Relaxed structures: P4/nmm TaMoN(001) on F-43m NbFeSb(100)

4 cells of TaMoN(001) on 2 of NbFeSb(100), with [010] along [001]; the film is strained by −3.8% and −3.8% in the plane and +2.9% along its normal. The learned potential PET-MAD placed the film on the substrate, for up to three pairs of terminations. DFT then relaxed up to 6 Å on each side of the interface, with the rest of the substrate held and the rest of the film rigid, and the same atoms of each slab alone.

The interface (16 Fe, 16 Mo, 16 N, 16 Nb, 16 Sb and 16 Ta atoms), relaxed in r2SCAN+rVV10:
96
Lattice="4.1792 4.1792 0 -4.1792 4.1792 0 0 0 53.76" pbc="T T F"
Fe 2.088 4.177 7.416
Sb -3.957 4.183 8.416
Sb -0.227 4.181 8.416
Nb 2.089 2.289 8.733
Nb 2.086 6.068 8.736
Fe -0.003 2.09 10.095
Fe 0 6.269 10.095
Nb -4.173 4.179 11.507
Nb -0.007 4.179 11.509
Sb 2.089 2.095 11.593
Sb 2.09 6.265 11.594
Fe -2.09 4.179 13.033
Fe 2.09 4.179 13.033
Sb 0 0 14.51
Nb -2.09 2.09 14.51
Nb 2.09 2.09 14.51
Sb 0 4.179 14.51
Fe 0 2.09 15.988
Fe 0 6.269 15.988
Nb 0 0 17.465
Sb -2.09 2.09 17.465
Sb 2.09 2.09 17.465
Nb 0 4.179 17.465
Fe -2.09 4.179 18.943
Fe 2.09 4.179 18.943
Sb 0 0 20.42
Nb -2.09 2.09 20.42
Nb 2.09 2.09 20.42
Sb 0 4.179 20.42
Fe 0 2.09 21.898
Fe 0 6.269 21.898
Nb 0 0 23.375
Sb -2.09 2.09 23.375
Sb 2.09 2.09 23.375
Nb 0 4.179 23.375
Fe -2.09 4.179 24.853
Fe 2.09 4.179 24.853
Sb 0.002 4.181 26.301
Sb 4.177 4.181 26.301
Nb 2.089 2.094 26.362
Nb 2.089 6.267 26.362
Fe -0.001 2.091 27.814
Fe -0.001 6.27 27.814
Nb -4.063 4.182 29.2
Nb -0.118 4.182 29.2
Sb 2.089 2.233 29.392
Sb 2.089 6.131 29.392
Fe -2.091 4.183 30.541
N -0.003 2.094 32.328
N 2.087 4.184 32.319
N -0.003 6.273 32.328
N -2.092 4.184 32.4
Ta 2.087 2.114 32.487
Ta 0.02 4.184 32.464
Ta 4.153 4.184 32.464
Ta 2.087 6.253 32.487
Mo -0.003 2.094 34.533
Mo -2.093 4.184 34.527
Mo 2.087 4.184 34.544
Mo -0.003 6.274 34.533
Mo -0.005 0.005 36.086
Mo -2.093 2.094 36.086
Mo 2.086 2.095 36.086
Mo -0.001 4.184 36.086
Ta -0.003 2.095 37.969
Ta -2.092 4.184 37.969
Ta 2.087 4.184 37.969
Ta -0.003 6.274 37.969
N -0.003 0.005 38.335
N -2.093 2.095 38.335
N 2.086 2.095 38.335
N -0.003 4.184 38.335
N -0.003 2.095 40.27
N -2.093 4.185 40.27
N 2.087 4.185 40.27
N -0.003 6.274 40.27
Ta -0.003 0.005 40.631
Ta -2.092 2.095 40.631
Ta 2.087 2.095 40.631
Ta -0.003 4.184 40.631
Mo -0.006 2.093 42.483
Mo -2.096 4.182 42.483
Mo 2.083 4.182 42.483
Mo -0.006 6.272 42.483
Mo 2.084 2.093 44.07
Mo -0.006 4.183 44.07
Mo 4.173 4.183 44.07
Mo 2.084 6.272 44.07
Ta -0.005 2.095 45.98
Ta -2.094 4.185 45.98
Ta 2.085 4.185 45.98
Ta -0.005 6.274 45.98
N -0.004 0.004 46.34
N -2.094 2.094 46.34
N 2.085 2.094 46.34
N -0.004 4.183 46.34

The strained slab of P4/nmm TaMoN(001) alone (16 Mo, 16 N and 16 Ta atoms), relaxed in r2SCAN+rVV10:
48
Lattice="4.1792 4.1792 0 -4.1792 4.1792 0 0 0 28" pbc="T T F"
N -0.006 2.098 6.924
N -2.095 4.187 6.924
N 2.084 4.188 6.924
N -0.006 6.277 6.924
Ta -0.006 0.008 7.33
Ta -2.095 2.098 7.331
Ta 2.084 2.098 7.33
Ta -0.006 4.187 7.33
Mo -0.006 2.098 9.189
Mo -2.095 4.188 9.189
Mo 2.084 4.187 9.189
Mo -0.006 6.277 9.189
Mo -0.006 0.008 10.795
Mo -2.095 2.098 10.795
Mo 2.084 2.098 10.795
Mo -0.006 4.187 10.795
Ta -0.006 2.097 12.668
Ta -2.095 4.187 12.668
Ta 2.084 4.187 12.668
Ta -0.006 6.277 12.668
N -0.006 0.008 13.034
N -2.096 2.098 13.034
N 2.083 2.098 13.034
N -0.006 4.187 13.034
N -0.006 2.098 14.969
N -2.095 4.188 14.969
N 2.084 4.188 14.969
N -0.006 6.277 14.969
Ta -0.006 0.008 15.33
Ta -2.095 2.098 15.33
Ta 2.084 2.098 15.33
Ta -0.006 4.187 15.33
Mo -0.009 2.096 17.183
Mo -2.099 4.185 17.183
Mo 2.08 4.185 17.183
Mo -0.009 6.275 17.183
Mo 2.081 2.096 18.77
Mo -0.009 4.186 18.77
Mo 4.17 4.186 18.77
Mo 2.081 6.275 18.77
Ta -0.007 2.098 20.68
Ta -2.097 4.188 20.68
Ta 2.082 4.188 20.68
Ta -0.007 6.277 20.68
N -0.007 0.007 21.04
N -2.097 2.097 21.04
N 2.082 2.097 21.04
N -0.007 4.186 21.04
